Relaxed structures from a DFT study of B on Te's site in free-standing monolayer 2H-MoTe2

They can include metastable forms and reference structures, such as a clean host or a free molecule. Learned potentials proposed many of the starting structures, and made any amorphous part.

A slab (BMo36Te71, charge +2, net moment 1 μB), relaxed in r2SCAN+rVV10:
108
Lattice="21.2375 0 0 -10.6187 18.3922 0 0 0 20" pbc="T T F"
Te -0.001 2.053 8.105
Te -1.785 5.154 8.142
Te 1.786 5.154 8.141
Te -8.808 17.319 8.137
Te 8.806 17.318 8.135
Te 3.522 2.083 8.248
Te 17.714 2.081 8.247
Te 10.618 14.282 8.235
Te 7.077 2.057 8.277
Te 10.619 2.056 8.298
Te 14.16 2.057 8.276
Te 5.306 5.119 8.272
Te 8.85 5.107 8.302
Te 12.388 5.107 8.303
Te 15.932 5.117 8.274
Te -3.555 8.18 8.266
Te 0 8.186 8.266
Te 3.555 8.181 8.266
Te 7.085 8.169 8.285
Te 10.619 8.166 8.291
Te 14.153 8.168 8.284
Te -5.308 11.237 8.277
Te 5.308 11.237 8.277
Te 8.849 11.222 8.274
Te 12.389 11.222 8.275
Te -1.771 11.252 8.264
Te 1.771 11.252 8.264
Te -7.069 14.285 8.257
Te -3.539 14.309 8.268
Te 0 14.318 8.279
Te 3.538 14.309 8.268
Te 7.068 14.284 8.258
Te -5.3 17.38 8.251
Te -1.77 17.385 8.289
Te 1.77 17.385 8.29
Te 5.299 17.38 8.253
Mo 10.616 18.314 9.885
Mo -1.668 3.188 9.96
Mo 1.666 3.19 9.962
Mo 0.002 6.048 9.993
Mo 3.497 6.111 10.049
Mo 8.86 15.341 10.017
Mo 12.377 15.34 10.017
Mo -7.13 18.383 10.006
Mo 7.133 18.382 10.006
Mo 7.06 0.02 10.073
Mo 10.619 0.017 10.09
Mo 14.176 0.021 10.073
Mo 5.293 3.079 10.061
Mo 8.836 3.061 10.097
Mo 12.403 3.06 10.097
Mo 15.945 3.075 10.062
Mo -3.495 6.112 10.05
Mo 7.067 6.13 10.087
Mo 10.619 6.136 10.099
Mo 14.17 6.131 10.088
Mo -1.788 9.201 10.055
Mo 1.787 9.201 10.055
Mo 5.314 9.193 10.076
Mo 8.849 9.19 10.087
Mo 12.389 9.189 10.086
Mo 15.924 9.192 10.076
Mo -3.536 12.267 10.069
Mo 0 12.264 10.067
Mo 3.535 12.267 10.07
Mo 7.085 12.255 10.069
Mo 10.618 12.263 10.061
Mo 14.153 12.256 10.068
Mo -5.316 15.34 10.054
Mo -1.78 15.33 10.075
Mo 1.78 15.329 10.076
Mo 5.315 15.339 10.055
B 0 1.887 10.535
Te 3.399 2.065 11.766
Te 17.84 2.063 11.766
Te 0 8.129 11.803
Te -7.102 14.328 11.841
Te 7.102 14.328 11.841
Te 10.618 14.327 11.832
Te -8.913 17.423 11.801
Te -5.361 17.394 11.839
Te 5.361 17.394 11.838
Te 8.913 17.422 11.804
Te 7.038 2.05 11.884
Te 10.619 2.049 11.895
Te 14.2 2.05 11.885
Te -1.705 5.074 11.863
Te 1.707 5.075 11.864
Te 5.272 5.109 11.868
Te 8.838 5.108 11.89
Te 12.399 5.108 11.89
Te 15.966 5.108 11.867
Te -3.529 8.161 11.857
Te 3.529 8.161 11.856
Te 7.073 8.174 11.886
Te 10.619 8.178 11.894
Te 14.165 8.174 11.886
Te -5.31 11.245 11.868
Te -1.768 11.237 11.864
Te 1.767 11.237 11.864
Te 5.309 11.246 11.869
Te 8.853 11.247 11.873
Te 12.384 11.247 11.872
Te -3.558 14.315 11.866
Te -0.001 14.309 11.868
Te 3.557 14.315 11.867
Te -1.787 17.379 11.871
Te 1.786 17.379 11.871

A slab (BMo36Te71, charge +1), relaxed in r2SCAN+rVV10:
108
Lattice="21.2375 0 0 -10.6187 18.3922 0 0 0 20" pbc="T T F"
Te 0 2.049 8.11
Te -8.804 17.318 8.14
Te 8.805 17.318 8.14
Te 3.522 2.083 8.249
Te 17.716 2.083 8.248
Te -1.787 5.153 8.15
Te 1.788 5.153 8.151
Te 10.619 14.279 8.241
Te 7.079 2.057 8.282
Te 10.619 2.053 8.301
Te 14.158 2.057 8.282
Te 5.309 5.116 8.275
Te 8.849 5.108 8.301
Te 12.388 5.108 8.301
Te 15.929 5.116 8.275
Te -3.554 8.181 8.268
Te 0 8.185 8.264
Te 3.554 8.181 8.268
Te 7.087 8.169 8.287
Te 10.619 8.164 8.293
Te 14.151 8.169 8.287
Te -5.309 11.235 8.279
Te 5.309 11.235 8.279
Te 8.847 11.222 8.276
Te 12.39 11.222 8.276
Te -1.772 11.251 8.266
Te 1.772 11.251 8.267
Te -7.069 14.283 8.256
Te -3.536 14.309 8.271
Te 0 14.316 8.281
Te 3.537 14.309 8.271
Te 7.069 14.283 8.257
Te -5.3 17.377 8.258
Te -1.77 17.384 8.288
Te 1.77 17.384 8.288
Te 5.3 17.377 8.258
Mo 10.619 18.309 9.886
Mo -1.667 3.182 9.965
Mo 1.666 3.183 9.966
Mo 0 6.052 9.995
Mo -8.856 15.339 10.018
Mo 8.857 15.34 10.019
Mo -7.131 18.389 10.008
Mo 7.131 18.389 10.008
Mo 7.063 0.017 10.073
Mo 10.619 0.008 10.088
Mo 14.175 0.018 10.073
Mo 5.288 3.074 10.063
Mo 8.839 3.067 10.096
Mo 12.399 3.067 10.096
Mo 15.95 3.073 10.063
Mo -3.503 6.114 10.051
Mo 3.504 6.114 10.051
Mo 7.068 6.13 10.087
Mo 10.618 6.131 10.097
Mo 14.169 6.13 10.087
Mo -1.782 9.199 10.055
Mo 1.782 9.199 10.055
Mo 5.314 9.189 10.076
Mo 8.851 9.192 10.086
Mo 12.386 9.191 10.086
Mo 15.924 9.189 10.076
Mo -3.539 12.266 10.069
Mo 0 12.26 10.067
Mo 3.54 12.266 10.07
Mo 7.084 12.258 10.069
Mo 10.618 12.255 10.061
Mo 14.153 12.258 10.068
Mo -5.32 15.332 10.055
Mo -1.777 15.334 10.075
Mo 1.777 15.334 10.075
Mo 5.319 15.332 10.055
B 0 1.88 10.537
Te 3.4 2.064 11.77
Te 17.837 2.064 11.77
Te 0 8.129 11.806
Te -7.102 14.325 11.843
Te 7.103 14.326 11.843
Te 10.619 14.322 11.827
Te -8.91 17.42 11.801
Te -5.359 17.391 11.834
Te 5.36 17.391 11.834
Te 8.91 17.422 11.801
Te 10.619 2.046 11.888
Te 7.042 2.05 11.879
Te 14.196 2.05 11.879
Te -1.71 5.077 11.859
Te 1.71 5.078 11.86
Te 5.276 5.107 11.866
Te 8.839 5.109 11.89
Te 12.399 5.109 11.889
Te 15.962 5.107 11.865
Te -3.529 8.162 11.855
Te 3.528 8.162 11.855
Te 7.075 8.174 11.882
Te 10.619 8.176 11.889
Te 14.162 8.174 11.882
Te -5.31 11.243 11.865
Te -1.769 11.237 11.861
Te 1.769 11.237 11.861
Te 5.31 11.243 11.866
Te 8.852 11.246 11.871
Te 12.386 11.246 11.87
Te -3.555 14.315 11.863
Te 0 14.307 11.864
Te 3.555 14.315 11.863
Te -1.786 17.378 11.872
Te 1.786 17.378 11.871

A slab (BMo36Te71, charge +1, net moment 2 μB), relaxed in r2SCAN+rVV10:
108
Lattice="21.2375 0 0 -10.6187 18.3922 0 0 0 20" pbc="T T F"
Te 0 2.044 8.108
Te 3.583 2.042 8.181
Te 17.654 2.042 8.181
Te -1.789 5.149 8.181
Te 1.79 5.149 8.181
Te -8.825 17.334 8.181
Te 8.825 17.334 8.181
Te 10.619 2.048 8.283
Te 7.095 2.05 8.271
Te 14.142 2.05 8.271
Te 5.318 5.114 8.26
Te 8.855 5.114 8.288
Te 12.383 5.114 8.288
Te 15.92 5.114 8.259
Te -3.553 8.186 8.271
Te 0 8.192 8.254
Te 3.553 8.186 8.271
Te 7.086 8.177 8.289
Te 10.619 8.175 8.289
Te 14.151 8.177 8.288
Te -5.313 11.239 8.283
Te -1.772 11.245 8.277
Te 1.773 11.245 8.277
Te 5.313 11.238 8.284
Te 8.85 11.233 8.288
Te 12.387 11.233 8.289
Te -7.076 14.288 8.271
Te -3.537 14.301 8.277
Te 0 14.306 8.28
Te 3.538 14.301 8.277
Te 7.077 14.288 8.271
Te 10.619 14.296 8.26
Te -5.295 17.363 8.255
Te -1.765 17.371 8.277
Te 1.765 17.371 8.277
Te 5.295 17.363 8.255
Mo 1.789 3.078 9.933
Mo 19.449 3.078 9.933
Mo 10.619 18.37 9.933
Mo 3.514 0.015 10.008
Mo 17.724 0.015 10.008
Mo 5.29 3.063 10.043
Mo 15.947 3.063 10.043
Mo -3.527 6.116 10.043
Mo 0 6.103 10.008
Mo 3.528 6.116 10.043
Mo -8.855 15.345 10.043
Mo 8.856 15.346 10.044
Mo 7.074 0.006 10.062
Mo 10.619 0.004 10.077
Mo 14.164 0.007 10.062
Mo 8.85 3.069 10.08
Mo 12.388 3.069 10.08
Mo 7.072 6.127 10.077
Mo 10.619 6.138 10.089
Mo 14.166 6.127 10.077
Mo -1.771 9.189 10.062
Mo 1.772 9.189 10.062
Mo 5.313 9.196 10.08
Mo 8.855 9.193 10.089
Mo 12.383 9.193 10.089
Mo 15.925 9.196 10.08
Mo -3.542 12.26 10.077
Mo 0 12.26 10.074
Mo 3.543 12.261 10.077
Mo 7.082 12.26 10.081
Mo 10.619 12.269 10.077
Mo 14.156 12.26 10.08
Mo -5.317 15.329 10.062
Mo -1.771 15.329 10.074
Mo 1.772 15.328 10.074
Mo 5.317 15.329 10.063
B 0 2.044 10.515
Te 3.457 2.046 11.805
Te 17.781 2.046 11.805
Te -1.73 5.038 11.805
Te 1.73 5.038 11.805
Te 0 8.136 11.835
Te -8.892 17.441 11.805
Te -5.343 17.391 11.834
Te 5.344 17.391 11.835
Te 8.892 17.441 11.805
Te 7.054 2.048 11.856
Te 10.619 2.044 11.877
Te 14.183 2.048 11.857
Te 5.287 5.096 11.854
Te 8.843 5.109 11.879
Te 12.395 5.109 11.879
Te 15.951 5.096 11.854
Te -3.531 8.151 11.856
Te 3.531 8.151 11.857
Te 7.076 8.17 11.879
Te 10.619 8.175 11.892
Te 14.162 8.17 11.879
Te -5.309 11.24 11.877
Te -1.769 11.23 11.866
Te 1.769 11.23 11.866
Te 5.31 11.24 11.878
Te 8.852 11.245 11.879
Te 12.386 11.245 11.879
Te -7.095 14.325 11.857
Te -3.548 14.311 11.866
Te 0 14.306 11.87
Te 3.549 14.311 11.866
Te 7.095 14.325 11.857
Te 10.619 14.332 11.854
Te -1.779 17.376 11.866
Te 1.779 17.376 11.866

A slab (BMo36Te71, net moment 1 μB), relaxed in r2SCAN+rVV10:
108
Lattice="21.2375 0 0 -10.6187 18.3922 0 0 0 20" pbc="T T F"
Te -0.001 2.049 8.108
Te 3.557 2.049 8.216
Te 17.679 2.054 8.214
Te -1.787 5.162 8.168
Te 1.782 5.154 8.177
Te -8.812 17.325 8.167
Te 8.822 17.331 8.176
Te 7.089 2.048 8.279
Te 10.618 2.049 8.303
Te 14.148 2.049 8.279
Te 5.306 5.11 8.281
Te 8.848 5.108 8.303
Te 12.385 5.109 8.302
Te 15.924 5.114 8.276
Te -3.55 8.189 8.273
Te 0 8.197 8.262
Te 3.548 8.186 8.275
Te 7.08 8.171 8.298
Te 10.616 8.169 8.306
Te 14.153 8.173 8.296
Te -5.309 11.238 8.292
Te 5.31 11.237 8.295
Te 8.846 11.229 8.293
Te 12.389 11.229 8.292
Te -1.77 11.251 8.28
Te 1.773 11.25 8.282
Te -7.07 14.287 8.27
Te -3.533 14.304 8.281
Te 0.002 14.311 8.29
Te 3.538 14.305 8.284
Te 7.073 14.289 8.273
Te 10.619 14.289 8.262
Te -5.292 17.364 8.26
Te -1.764 17.375 8.289
Te 1.768 17.376 8.29
Te 5.297 17.367 8.262
Mo -1.732 3.121 9.935
Mo 1.728 3.106 9.937
Mo 10.631 18.363 9.913
Mo 17.728 0 10.014
Mo -3.515 6.126 10.045
Mo -0.009 6.102 10.004
Mo 3.508 6.126 10.049
Mo -8.851 15.342 10.035
Mo 8.854 15.344 10.037
Mo -7.109 18.382 10.011
Mo 7.074 0.009 10.072
Mo 10.62 0.002 10.09
Mo 14.167 0.01 10.073
Mo 5.293 3.05 10.054
Mo 8.84 3.064 10.094
Mo 12.396 3.065 10.094
Mo 15.944 3.058 10.052
Mo 7.07 6.127 10.089
Mo 10.617 6.127 10.101
Mo 14.163 6.129 10.087
Mo -1.775 9.201 10.064
Mo 1.775 9.199 10.066
Mo 5.306 9.19 10.088
Mo 8.846 9.194 10.097
Mo 12.389 9.194 10.096
Mo 15.928 9.192 10.085
Mo -3.537 12.266 10.081
Mo 0.001 12.262 10.079
Mo 3.539 12.266 10.083
Mo 7.082 12.263 10.085
Mo 10.618 12.261 10.078
Mo 14.155 12.262 10.082
Mo -5.311 15.327 10.064
Mo -1.773 15.331 10.082
Mo 1.776 15.331 10.083
Mo 5.316 15.33 10.067
B -0.029 1.96 10.585
Te 3.424 2.045 11.783
Te 17.813 2.055 11.786
Te -1.721 5.049 11.823
Te 1.71 5.043 11.816
Te -0.002 8.137 11.828
Te 10.62 14.332 11.843
Te -8.9 17.435 11.808
Te -5.347 17.386 11.838
Te 5.35 17.391 11.841
Te 8.91 17.443 11.803
Te 7.046 2.044 11.874
Te 10.619 2.044 11.886
Te 14.193 2.047 11.873
Te 5.27 5.093 11.854
Te 8.836 5.105 11.89
Te 12.398 5.106 11.89
Te 15.962 5.098 11.853
Te -3.525 8.155 11.861
Te 3.522 8.154 11.865
Te 7.069 8.168 11.888
Te 10.617 8.174 11.892
Te 14.165 8.17 11.886
Te -5.308 11.242 11.875
Te -1.768 11.234 11.871
Te 1.768 11.234 11.872
Te 5.308 11.242 11.878
Te 8.85 11.248 11.883
Te 12.387 11.248 11.882
Te -7.096 14.329 11.856
Te -3.549 14.313 11.872
Te 0.001 14.307 11.874
Te 3.552 14.314 11.873
Te 7.1 14.331 11.859
Te -1.781 17.376 11.875
Te 1.784 17.377 11.876

A slab (BMo36Te71, charge +1), relaxed in HSE06:
108
Lattice="21.0747 0 0 -10.5374 18.2512 0 0 0 20" pbc="T T F"
Te 0 2.031 8.123
Te -8.736 17.183 8.144
Te 8.736 17.182 8.143
Te -1.77 5.108 8.151
Te 1.77 5.109 8.151
Te 10.537 14.169 8.247
Te 7.024 2.041 8.285
Te 10.537 2.037 8.305
Te 14.051 2.041 8.284
Te 3.493 2.068 8.258
Te 17.582 2.068 8.258
Te 5.267 5.077 8.279
Te 8.781 5.069 8.304
Te 12.294 5.069 8.304
Te 15.807 5.077 8.279
Te -3.527 8.115 8.271
Te 0 8.12 8.268
Te 3.527 8.115 8.271
Te 7.032 8.106 8.288
Te 10.537 8.101 8.296
Te 14.042 8.106 8.288
Te -5.268 11.147 8.283
Te 5.268 11.147 8.283
Te 8.779 11.136 8.278
Te 12.295 11.136 8.278
Te -1.759 11.163 8.268
Te 1.759 11.163 8.268
Te -7.014 14.173 8.26
Te -3.509 14.199 8.273
Te 0 14.205 8.284
Te 3.509 14.199 8.273
Te 7.014 14.173 8.26
Te -5.261 17.244 8.262
Te 5.261 17.243 8.262
Te -1.757 17.251 8.291
Te 1.757 17.25 8.291
Mo 10.537 18.166 9.887
Mo -1.646 3.166 9.965
Mo 1.646 3.166 9.965
Mo 0 6 9.992
Mo -3.472 6.062 10.047
Mo 3.472 6.062 10.047
Mo -1.77 9.126 10.05
Mo -8.787 15.221 10.016
Mo 8.787 15.221 10.016
Mo -7.078 18.245 10.007
Mo 7.078 18.245 10.007
Mo 7.007 0.017 10.069
Mo 10.537 0.007 10.084
Mo 14.067 0.017 10.069
Mo 8.77 3.043 10.091
Mo 12.305 3.042 10.091
Mo 5.249 3.053 10.059
Mo 15.826 3.053 10.059
Mo 7.013 6.085 10.082
Mo 10.537 6.083 10.092
Mo 14.062 6.085 10.082
Mo 1.77 9.127 10.05
Mo 5.273 9.115 10.071
Mo 8.781 9.121 10.081
Mo 12.293 9.12 10.081
Mo 15.802 9.115 10.071
Mo -3.511 12.171 10.064
Mo 0 12.164 10.062
Mo 3.511 12.171 10.065
Mo 7.03 12.163 10.064
Mo 10.537 12.16 10.057
Mo 14.045 12.163 10.064
Mo -5.277 15.213 10.051
Mo -1.764 15.215 10.07
Mo 1.764 15.215 10.07
Mo 5.277 15.213 10.051
B 0.001 1.853 10.559
Te 3.374 2.05 11.758
Te 17.701 2.05 11.758
Te -3.501 8.096 11.842
Te 0 8.067 11.793
Te 3.501 8.096 11.843
Te -1.756 11.149 11.849
Te 1.755 11.149 11.849
Te -7.046 14.214 11.832
Te 7.046 14.214 11.832
Te 10.537 14.211 11.816
Te -8.841 17.283 11.794
Te -5.318 17.256 11.824
Te 5.318 17.256 11.824
Te 8.84 17.283 11.795
Te 6.988 2.034 11.868
Te 10.537 2.03 11.876
Te 14.087 2.034 11.868
Te -1.693 5.039 11.856
Te 1.693 5.039 11.856
Te 5.235 5.069 11.855
Te 8.771 5.07 11.877
Te 12.304 5.07 11.876
Te 15.84 5.069 11.855
Te 7.021 8.112 11.872
Te 10.538 8.113 11.876
Te 14.054 8.112 11.871
Te -5.269 11.155 11.852
Te 5.269 11.155 11.852
Te 8.784 11.159 11.859
Te 12.291 11.159 11.859
Te -3.527 14.203 11.851
Te 0 14.196 11.851
Te 3.526 14.203 11.852
Te -1.772 17.244 11.859
Te 1.773 17.244 11.859

A slab (BMo36Te71, charge +1, net moment 2 μB), relaxed in HSE06:
108
Lattice="21.0747 0 0 -10.5374 18.2512 0 0 0 20" pbc="T T F"
Te 0 2.028 8.12
Te 3.558 2.024 8.185
Te 17.517 2.024 8.185
Te -1.775 5.111 8.185
Te 1.775 5.112 8.185
Te -8.755 17.2 8.184
Te 8.755 17.2 8.185
Te 7.04 2.034 8.276
Te 10.537 2.032 8.287
Te 14.034 2.034 8.276
Te 5.277 5.075 8.261
Te 8.786 5.075 8.292
Te 12.288 5.075 8.292
Te 15.798 5.075 8.261
Te -3.526 8.123 8.276
Te 0 8.131 8.257
Te 3.526 8.123 8.276
Te 7.032 8.114 8.292
Te 10.537 8.112 8.292
Te 14.043 8.114 8.292
Te 8.783 11.147 8.292
Te 12.292 11.147 8.292
Te -5.272 11.152 8.287
Te -1.759 11.158 8.282
Te 1.759 11.158 8.282
Te 5.272 11.152 8.287
Te -7.022 14.179 8.276
Te -3.51 14.191 8.282
Te 0 14.196 8.284
Te 3.51 14.191 8.282
Te 7.022 14.179 8.276
Te 10.537 14.185 8.261
Te -5.253 17.228 8.257
Te -1.751 17.238 8.282
Te 1.751 17.238 8.282
Te 5.252 17.228 8.257
Mo 1.777 3.054 9.931
Mo 19.298 3.054 9.931
Mo 10.537 18.227 9.931
Mo 3.491 0.012 10.007
Mo 17.583 0.011 10.007
Mo 5.248 3.043 10.04
Mo 15.827 3.043 10.04
Mo -3.504 6.066 10.04
Mo 0 6.062 10.007
Mo 3.504 6.066 10.04
Mo -8.792 15.227 10.039
Mo 8.792 15.226 10.039
Mo 7.018 0.005 10.059
Mo 10.537 0.005 10.074
Mo 14.057 0.004 10.059
Mo 8.782 3.045 10.077
Mo 12.292 3.045 10.077
Mo 7.016 6.079 10.073
Mo 10.537 6.09 10.084
Mo 14.059 6.079 10.073
Mo -1.756 9.118 10.059
Mo 1.756 9.118 10.059
Mo 5.272 9.125 10.076
Mo 8.787 9.123 10.084
Mo 12.288 9.122 10.084
Mo 15.803 9.125 10.076
Mo -3.516 12.165 10.074
Mo 0 12.167 10.072
Mo 3.516 12.166 10.074
Mo 7.027 12.165 10.076
Mo 10.537 12.177 10.073
Mo 14.047 12.165 10.076
Mo -5.276 15.213 10.059
Mo -1.758 15.21 10.072
Mo 1.757 15.21 10.072
Mo 5.276 15.213 10.059
B 0.001 2.027 10.53
Te 3.434 2.029 11.797
Te 7 2.033 11.845
Te 14.075 2.033 11.845
Te 17.641 2.029 11.796
Te -1.718 5.002 11.796
Te 1.718 5.003 11.796
Te 5.246 5.057 11.845
Te 15.828 5.057 11.846
Te -3.504 8.088 11.845
Te 0 8.077 11.827
Te 3.504 8.088 11.845
Te -7.042 14.215 11.845
Te 7.042 14.215 11.845
Te 10.537 14.221 11.845
Te -8.821 17.304 11.796
Te -5.3 17.255 11.827
Te 5.299 17.255 11.827
Te 8.821 17.304 11.796
Te 10.537 2.029 11.867
Te 8.775 5.07 11.867
Te 12.3 5.07 11.867
Te 7.022 8.106 11.867
Te 10.537 8.112 11.88
Te 14.053 8.106 11.867
Te -1.756 11.143 11.856
Te 1.756 11.144 11.856
Te -5.27 11.153 11.867
Te 5.269 11.153 11.867
Te 8.784 11.159 11.867
Te 12.29 11.159 11.867
Te -3.522 14.201 11.856
Te 0 14.196 11.861
Te 3.521 14.201 11.856
Te -1.766 17.243 11.856
Te 1.765 17.243 11.856

A slab (BMo36Te71, charge +1), relaxed in HSE06:
108
Lattice="21.0747 0 0 -10.5374 18.2512 0 0 0 20" pbc="T T F"
Te -0.002 2.027 8.122
Te 3.584 2.016 8.145
Te 17.521 2.022 8.149
Te 1.782 5.137 8.145
Te 8.756 17.207 8.15
Te 7.051 2.03 8.263
Te 10.543 2.032 8.287
Te 14.039 2.04 8.272
Te -1.781 5.035 8.257
Te 5.292 5.083 8.252
Te 8.797 5.078 8.282
Te 12.294 5.08 8.29
Te 15.8 5.067 8.28
Te -3.523 8.105 8.285
Te -0.009 8.117 8.265
Te 3.527 8.133 8.263
Te 7.039 8.122 8.282
Te 10.546 8.117 8.3
Te 14.05 8.113 8.305
Te -5.276 11.15 8.307
Te -1.766 11.147 8.293
Te 1.753 11.155 8.276
Te 5.274 11.157 8.286
Te 8.79 11.15 8.29
Te 12.295 11.155 8.305
Te -7.035 14.19 8.285
Te -3.523 14.19 8.293
Te -0.008 14.191 8.287
Te 3.506 14.189 8.27
Te 7.03 14.182 8.271
Te 10.531 14.193 8.279
Te -8.823 17.235 8.258
Te -5.267 17.227 8.264
Te -1.756 17.233 8.276
Te 1.747 17.235 8.269
Te 5.261 17.234 8.269
Mo 1.83 3.085 9.888
Mo 3.492 0.049 10.008
Mo 17.636 0.044 9.991
Mo 20.913 0.035 9.964
Mo 19.265 2.886 9.963
Mo 5.256 3.041 10.019
Mo 15.846 3.018 10.046
Mo 0.032 6.04 10.007
Mo 3.504 6.073 10.019
Mo 8.78 15.257 10.046
Mo 7.019 0.006 10.054
Mo 14.042 0.013 10.051
Mo 8.782 3.049 10.068
Mo 12.301 3.052 10.073
Mo 7.032 6.089 10.061
Mo 10.542 6.087 10.084
Mo 14.054 6.074 10.083
Mo 17.563 6.061 10.059
Mo -5.263 9.115 10.092
Mo -1.763 9.103 10.071
Mo 1.758 9.117 10.054
Mo 5.275 9.124 10.068
Mo 8.785 9.129 10.084
Mo 12.295 9.128 10.094
Mo -7.031 12.178 10.092
Mo -3.517 12.165 10.086
Mo 0 12.158 10.073
Mo 3.508 12.168 10.067
Mo 7.037 12.17 10.073
Mo 10.531 12.178 10.083
Mo -5.291 15.215 10.071
Mo -1.765 15.214 10.073
Mo 1.761 15.213 10.064
Mo 5.276 15.197 10.05
Mo 12.275 15.222 10.059
Mo -0.001 18.248 10.067
B 0.15 2.117 10.561
Te 6.998 2.037 11.836
Te 14.07 2.026 11.844
Te 3.443 2.056 11.796
Te -1.706 4.939 11.759
Te 1.745 4.995 11.796
Te 5.254 5.062 11.819
Te 0.008 8.059 11.825
Te 3.507 8.084 11.835
Te 7.034 14.215 11.843
Te -8.868 17.347 11.758
Te -5.308 17.27 11.825
Te 5.309 17.261 11.792
Te 10.537 2.028 11.855
Te 17.621 1.99 11.855
Te 15.824 5.041 11.854
Te 8.775 5.07 11.863
Te 12.296 5.067 11.874
Te -3.499 8.076 11.869
Te 7.022 8.108 11.863
Te 10.537 8.112 11.878
Te 14.055 8.103 11.878
Te -1.754 11.136 11.862
Te 1.757 11.138 11.855
Te -5.27 11.153 11.876
Te 5.268 11.154 11.854
Te 8.78 11.159 11.874
Te 12.288 11.164 11.878
Te -7.049 14.226 11.869
Te -3.526 14.206 11.862
Te 0.001 14.196 11.853
Te 3.518 14.2 11.851
Te 10.522 14.227 11.854
Te -1.769 17.246 11.855
Te 1.762 17.24 11.851
Te 8.778 17.31 11.855

A slab (BMo36Te71, net moment 1 μB), relaxed in HSE06:
108
Lattice="21.0747 0 0 -10.5374 18.2512 0 0 0 20" pbc="T T F"
Te -0.001 2.033 8.123
Te 3.528 2.032 8.224
Te 17.545 2.039 8.222
Te -1.771 5.124 8.171
Te 1.766 5.115 8.18
Te -8.743 17.191 8.172
Te 8.755 17.198 8.18
Te 7.033 2.03 8.282
Te 10.537 2.031 8.305
Te 14.042 2.033 8.282
Te 5.265 5.071 8.284
Te 8.779 5.067 8.304
Te 12.29 5.068 8.303
Te 15.803 5.075 8.28
Te -3.523 8.126 8.275
Te 0 8.136 8.265
Te 3.52 8.123 8.278
Te 7.026 8.108 8.299
Te 10.535 8.105 8.307
Te 14.044 8.11 8.296
Te 8.779 11.142 8.294
Te 12.293 11.142 8.293
Te -5.269 11.151 8.294
Te -1.757 11.165 8.281
Te 1.76 11.165 8.283
Te 5.27 11.151 8.297
Te -7.016 14.177 8.274
Te -3.506 14.194 8.282
Te 0.003 14.201 8.292
Te 3.512 14.196 8.285
Te 7.02 14.18 8.277
Te 10.538 14.178 8.266
Te -5.252 17.23 8.265
Te -1.751 17.241 8.292
Te 1.756 17.242 8.292
Te 5.259 17.234 8.267
Mo -1.718 3.103 9.936
Mo 1.713 3.088 9.938
Mo 10.55 18.22 9.916
Mo 17.595 -0.001 10.013
Mo 15.822 3.035 10.049
Mo -3.487 6.078 10.041
Mo -0.009 6.059 10.003
Mo 3.48 6.077 10.046
Mo -8.785 15.223 10.033
Mo 8.788 15.226 10.035
Mo -7.055 18.237 10.011
Mo 7.019 0.007 10.069
Mo 10.539 0 10.084
Mo 14.06 0.009 10.069
Mo 5.252 3.028 10.051
Mo 8.772 3.039 10.088
Mo 12.302 3.041 10.088
Mo 7.015 6.08 10.083
Mo 10.535 6.078 10.094
Mo 14.054 6.082 10.081
Mo -1.763 9.131 10.059
Mo 1.762 9.13 10.061
Mo 5.267 9.119 10.082
Mo 8.777 9.122 10.09
Mo 12.294 9.123 10.088
Mo 15.805 9.12 10.078
Mo -3.51 12.172 10.075
Mo 0.001 12.168 10.073
Mo 3.512 12.173 10.078
Mo 7.029 12.168 10.079
Mo 10.536 12.165 10.072
Mo 14.046 12.167 10.076
Mo -5.27 15.208 10.06
Mo -1.759 15.212 10.077
Mo 1.763 15.213 10.078
Mo 5.275 15.213 10.063
B -0.029 1.936 10.602
Te 3.399 2.029 11.774
Te 17.676 2.04 11.777
Te -1.707 5.017 11.817
Te 1.696 5.009 11.811
Te 5.23 5.054 11.843
Te 15.839 5.06 11.841
Te -3.499 8.093 11.848
Te -0.002 8.079 11.816
Te -7.042 14.217 11.844
Te 7.046 14.22 11.847
Te 10.539 14.219 11.833
Te -8.83 17.297 11.803
Te -5.304 17.251 11.829
Te 5.31 17.256 11.831
Te 8.841 17.305 11.797
Te 6.992 2.027 11.863
Te 10.538 2.027 11.873
Te 14.084 2.031 11.862
Te 8.768 5.065 11.877
Te 12.303 5.066 11.876
Te 3.496 8.091 11.852
Te 7.016 8.105 11.875
Te 10.536 8.109 11.877
Te 14.056 8.107 11.872
Te -1.755 11.149 11.858
Te 1.755 11.149 11.859
Te -5.268 11.155 11.862
Te 5.268 11.155 11.864
Te 8.783 11.159 11.87
Te 12.292 11.159 11.868
Te -3.521 14.202 11.86
Te 0.002 14.197 11.86
Te 3.525 14.204 11.862
Te -1.767 17.241 11.863
Te 1.771 17.243 11.864
